Relaxed structures from a DFT study of one Ar atom on free-standing graphene with a six-atom hole (one ring)

They can include metastable forms, forms that only their symmetry keeps from distorting, and reference structures, such as a clean host or a free molecule. Many lattices were held, and may come from another functional. Learned potentials proposed many of the starting structures, and made any amorphous part.

A sheet (1 Ar and 66 C atoms), relaxed in r2SCAN+rVV10:
67
Lattice="14.7365 0 0 -7.3683 12.7622 0 0 0 14" pbc="T T F"
C 11.052 0.713 5.85
C 2.533 1.462 5.844
C 12.203 1.462 5.842
C 12.277 2.833 5.85
C 0 2.924 5.843
C -1.224 3.547 5.85
C 7.368 9.837 5.846
C -4.836 11.3 5.846
C 4.836 11.299 5.843
C 3.684 0.713 5.851
C 6.145 0.708 5.862
C 8.592 0.708 5.861
C 4.918 1.423 5.859
C 7.368 1.417 5.863
C 9.818 1.423 5.858
C 2.46 2.833 5.851
C 4.914 2.837 5.861
C 7.368 2.839 5.864
C 9.822 2.837 5.86
C 1.224 3.547 5.851
C 3.692 3.548 5.859
C 6.145 3.547 5.864
C 8.591 3.547 5.863
C 11.044 3.547 5.858
C -1.226 4.971 5.858
C 1.226 4.971 5.858
C 3.686 4.967 5.861
C 6.143 4.961 5.864
C 8.593 4.961 5.864
C 11.051 4.967 5.861
C -2.459 5.675 5.861
C 0 5.674 5.86
C 2.459 5.675 5.861
C 4.911 5.672 5.863
C 7.368 5.666 5.864
C 9.825 5.672 5.863
C -2.457 7.089 5.863
C 0 7.095 5.863
C 2.457 7.089 5.862
C 4.909 7.086 5.862
C 7.368 7.087 5.861
C 9.827 7.086 5.862
C -3.683 7.794 5.862
C -1.225 7.801 5.863
C 1.225 7.8 5.863
C 3.682 7.794 5.861
C 6.142 7.79 5.859
C 8.594 7.79 5.859
C -3.676 9.214 5.859
C -1.223 9.214 5.864
C 1.223 9.214 5.863
C 3.676 9.214 5.858
C 6.144 9.214 5.851
C 8.592 9.214 5.852
C -4.909 9.928 5.852
C -2.454 9.925 5.861
C 0 9.922 5.864
C 2.454 9.924 5.86
C 4.908 9.928 5.851
C -2.45 11.338 5.859
C 0 11.345 5.863
C 2.45 11.338 5.858
C -3.685 12.048 5.852
C 3.684 12.048 5.85
C -1.224 12.053 5.862
C 1.223 12.053 5.861
Ar 14.698 0.009 8.158

A sheet (1 Ar and 66 C atoms), relaxed in r2SCAN+rVV10:
67
Lattice="14.7365 0 0 -7.3683 12.7622 0 0 0 14" pbc="T T F"
C 3.684 0.714 5.867
C 6.144 0.709 5.876
C 8.591 0.709 5.877
C 11.052 0.714 5.87
C 4.918 1.424 5.873
C 7.368 1.418 5.878
C 9.817 1.424 5.875
C 2.533 1.464 5.863
C 12.203 1.463 5.867
C 2.46 2.835 5.868
C 4.914 2.838 5.875
C 7.368 2.84 5.878
C 9.822 2.838 5.877
C 12.276 2.834 5.87
C 0 2.926 5.866
C -1.225 3.548 5.87
C 1.224 3.548 5.869
C 3.692 3.549 5.874
C 6.144 3.548 5.878
C 8.591 3.548 5.879
C 11.044 3.548 5.875
C -1.227 4.972 5.875
C 1.226 4.973 5.875
C 3.686 4.968 5.877
C 6.143 4.962 5.878
C 8.593 4.962 5.878
C 11.05 4.968 5.877
C -2.46 5.676 5.877
C -0.001 5.676 5.876
C 2.458 5.677 5.877
C 4.911 5.673 5.878
C 7.368 5.667 5.878
C 9.824 5.673 5.878
C -2.457 7.09 5.878
C -0.001 7.096 5.878
C 2.456 7.09 5.878
C 4.909 7.087 5.876
C 7.368 7.088 5.875
C 9.827 7.087 5.876
C -3.683 7.795 5.876
C -1.226 7.802 5.878
C 1.224 7.802 5.879
C 3.682 7.795 5.877
C 6.141 7.791 5.874
C 8.594 7.791 5.873
C -3.676 9.215 5.873
C -1.224 9.215 5.878
C 1.223 9.215 5.878
C 3.675 9.215 5.874
C 6.143 9.215 5.868
C 8.592 9.215 5.867
C 7.367 9.838 5.863
C -4.909 9.929 5.867
C -2.455 9.926 5.875
C -0.001 9.923 5.878
C 2.453 9.925 5.876
C 4.907 9.929 5.869
C -4.836 11.3 5.862
C -2.45 11.339 5.873
C -0.001 11.346 5.878
C 2.449 11.339 5.875
C 4.834 11.3 5.865
C -3.685 12.049 5.867
C 3.683 12.049 5.87
C -1.224 12.055 5.876
C 1.223 12.055 5.877
Ar -7.343 12.752 8.138

A sheet (1 Ar and 66 C atoms), relaxed in r2SCAN+rVV10:
67
Lattice="14.7365 0 0 -7.3683 12.7622 0 0 0 14" pbc="T T F"
Ar -7.348 12.761 5.853
C 3.684 0.714 8.141
C 6.145 0.708 8.131
C 8.592 0.708 8.131
C 11.053 0.714 8.14
C 4.918 1.424 8.134
C 7.368 1.417 8.13
C 9.818 1.424 8.134
C 2.532 1.462 8.147
C 12.205 1.461 8.147
C 2.46 2.834 8.141
C 4.914 2.837 8.132
C 7.368 2.84 8.129
C 9.822 2.837 8.132
C 12.277 2.833 8.141
C 0.001 2.924 8.148
C -1.224 3.547 8.141
C 1.224 3.548 8.142
C 3.692 3.548 8.134
C 6.145 3.548 8.129
C 8.592 3.548 8.129
C 11.045 3.548 8.134
C -1.226 4.971 8.134
C 1.227 4.972 8.135
C 3.686 4.968 8.131
C 6.143 4.961 8.129
C 8.594 4.961 8.129
C 11.051 4.967 8.131
C -2.459 5.676 8.132
C 0 5.675 8.133
C 2.459 5.676 8.132
C 4.912 5.673 8.13
C 7.368 5.667 8.129
C 9.825 5.672 8.13
C -2.457 7.09 8.13
C 0 7.096 8.13
C 2.457 7.09 8.13
C 4.91 7.087 8.131
C 7.368 7.088 8.131
C 9.828 7.086 8.131
C -3.682 7.795 8.131
C -1.225 7.801 8.129
C 1.225 7.801 8.129
C 3.682 7.795 8.131
C 6.142 7.791 8.133
C 8.595 7.791 8.133
C -3.676 9.214 8.134
C -1.223 9.214 8.129
C 1.223 9.214 8.129
C 3.676 9.214 8.133
C 6.145 9.215 8.139
C 8.592 9.215 8.14
C 7.368 9.838 8.146
C -4.908 9.929 8.14
C -2.454 9.925 8.132
C 0 9.923 8.129
C 2.454 9.925 8.131
C 4.908 9.929 8.139
C -4.836 11.3 8.147
C -2.45 11.339 8.134
C 0 11.345 8.13
C 2.449 11.339 8.133
C 4.836 11.3 8.146
C -3.685 12.049 8.141
C 3.684 12.049 8.14
C -1.224 12.054 8.131
C 1.223 12.054 8.131
